Relaxed structures: P63/mmc CrSb(0001) on Cmc21 Ag5SbS4(110)

4 cells of CrSb(0001) on 1 of Ag5SbS4(110), with [1-100] along [1-10]; the film is strained by +3.1% and +1.1% in the plane and −2.3% along its normal. The learned potential PET-MAD placed the film on the substrate, for up to three pairs of terminations. DFT then relaxed up to 6 Å on each side of the interface, with the rest of the substrate held and the rest of the film rigid, and the same atoms of each slab alone.

The interface (40 Ag, 20 Cr, 32 S and 28 Sb atoms), relaxed in r2SCAN+rVV10:
120
Lattice="7.2866 0 0 0 8.5809 0 0 0 53.76" pbc="T T F"
S 1.92 7.111 7.251
Ag 4.087 6.183 7.484
S 6.182 5.131 7.784
Ag 6.967 7.244 8.917
Ag 2.856 8.447 8.937
Ag 1.976 5.632 9.318
Sb 5.66 3.694 9.656
S 7.092 0.343 10.763
Ag 2.178 3.043 10.857
S 4.014 5.085 10.875
S 3.413 0.966 10.973
S 0.245 4.56 11.018
Ag 5.295 7.206 11.301
Sb 1.726 8.024 12.02
Ag 5.451 1.287 12.619
Ag 0.45 2.977 13.057
Ag 3.688 4.242 13.271
Ag 6.634 5.687 13.378
S 1.46 0.867 13.999
S 4.864 7.349 14.015
S 5.526 3.059 14.433
S 1.643 5.157 14.449
Ag 3.756 1.396 15.07
Ag 6.702 8.533 15.177
Ag 2.587 7.235 15.501
Ag 5.048 5.687 15.887
Sb 1.331 3.683 16.388
Ag 5.16 2.945 17.128
S 2.955 0.312 17.414
S 6.516 0.867 17.529
S 7.001 5.157 17.501
S 3.275 4.603 17.616
Ag 1.069 7.235 17.902
Sb 4.898 7.973 18.642
Ag 1.182 1.396 19.143
Ag 3.643 2.945 19.529
Ag 6.814 4.242 19.853
Ag 2.473 5.687 19.96
S 4.586 0.867 20.581
S 0.703 7.349 20.597
S 1.366 3.059 21.015
S 4.769 5.157 21.031
Ag 6.882 1.396 21.652
Ag 2.542 8.533 21.759
Ag 5.713 7.235 22.083
Ag 0.887 5.687 22.469
Sb 4.457 3.683 22.97
Ag 1 2.945 23.71
S 6.081 0.312 23.996
S 2.355 0.867 24.111
S 2.84 5.157 24.083
S 6.401 4.603 24.198
Ag 4.195 7.235 24.484
Sb 0.738 7.973 25.224
Ag 4.308 1.396 25.725
Ag 6.769 2.945 26.11
Ag 2.653 4.242 26.435
Ag 5.599 5.687 26.542
S 0.426 0.867 27.163
S 3.829 7.349 27.179
S 4.492 3.059 27.597
S 0.609 5.157 27.613
Ag 2.722 1.396 28.234
Ag 5.763 8.417 28.245
Ag 1.594 7.194 28.755
Ag 4.331 5.899 29.159
Sb 0.482 3.813 29.687
Ag 4.146 2.978 30.226
S 1.8 0.448 30.498
S 5.247 0.739 30.566
S 2.489 4.805 30.738
S 6.099 5.241 30.851
Ag 7.263 7.385 31.203
Ag 6.925 1.667 32.005
Sb 3.556 8.23 32.061
Ag 3.346 3.596 32.885
Ag 4.938 5.789 33.196
S 0.886 3.041 33.512
S 1.017 7.634 33.661
Ag 4.719 1.367 33.864
Cr 1.996 1.138 34.546
Cr 2.181 5.733 34.588
Cr 6.159 3.501 34.675
Cr 6.184 7.702 34.739
Sb 3.568 3.46 35.794
Sb 3.597 7.741 35.941
Sb 7.057 1.3 36.172
Sb 7.131 5.558 36.171
Cr 2.325 1.319 37.303
Cr 2.334 5.579 37.334
Cr 5.902 3.447 37.401
Cr 5.933 7.708 37.426
Sb 4.722 1.29 38.732
Sb 1.097 3.442 38.72
Sb 4.724 5.58 38.747
Sb 1.106 7.736 38.719
Cr 2.293 1.294 40.091
Cr 5.937 3.44 40.091
Cr 2.293 5.585 40.091
Cr 5.937 7.73 40.091
Sb 7.151 1.294 41.434
Sb 3.508 3.44 41.434
Sb 7.151 5.585 41.434
Sb 3.508 7.73 41.434
Cr 2.293 1.294 42.777
Cr 5.937 3.44 42.777
Cr 2.293 5.585 42.777
Cr 5.937 7.73 42.777
Sb 4.722 1.294 44.121
Sb 1.079 3.44 44.121
Sb 4.722 5.585 44.121
Sb 1.079 7.73 44.121
Cr 2.293 1.294 45.464
Cr 5.937 3.44 45.464
Cr 2.293 5.585 45.464
Cr 5.937 7.73 45.464
Sb 7.151 1.294 46.807
Sb 3.508 3.44 46.807
Sb 7.151 5.585 46.807
Sb 3.508 7.73 46.807

The strained slab of P63/mmc CrSb(0001) alone (20 Cr and 20 Sb atoms), relaxed in r2SCAN+rVV10:
40
Lattice="7.2866 0 0 0 8.5809 0 0 0 25.6" pbc="T T F"
Cr 2.454 1.507 6.779
Cr 6.098 3.652 6.779
Cr 2.454 5.797 6.779
Cr 6.098 7.943 6.779
Sb 0.006 1.507 8.005
Sb 3.649 3.652 8.005
Sb 0.006 5.797 8.005
Sb 3.649 7.943 8.005
Cr 2.452 1.507 9.406
Cr 6.095 3.652 9.406
Cr 2.452 5.797 9.406
Cr 6.095 7.943 9.406
Sb 4.888 1.507 10.747
Sb 1.244 3.652 10.747
Sb 4.888 5.797 10.747
Sb 1.244 7.943 10.747
Cr 2.446 1.507 12.128
Cr 6.089 3.652 12.128
Cr 2.446 5.797 12.128
Cr 6.089 7.943 12.128
Sb 0.017 1.507 13.472
Sb 3.66 3.652 13.472
Sb 0.017 5.797 13.472
Sb 3.66 7.943 13.472
Cr 2.446 1.507 14.815
Cr 6.089 3.652 14.815
Cr 2.446 5.797 14.815
Cr 6.089 7.943 14.815
Sb 4.875 1.507 16.158
Sb 1.232 3.652 16.158
Sb 4.875 5.797 16.158
Sb 1.232 7.943 16.158
Cr 2.446 1.507 17.502
Cr 6.089 3.652 17.502
Cr 2.446 5.797 17.502
Cr 6.089 7.943 17.502
Sb 0.017 1.507 18.845
Sb 3.66 3.652 18.845
Sb 0.017 5.797 18.845
Sb 3.66 7.943 18.845
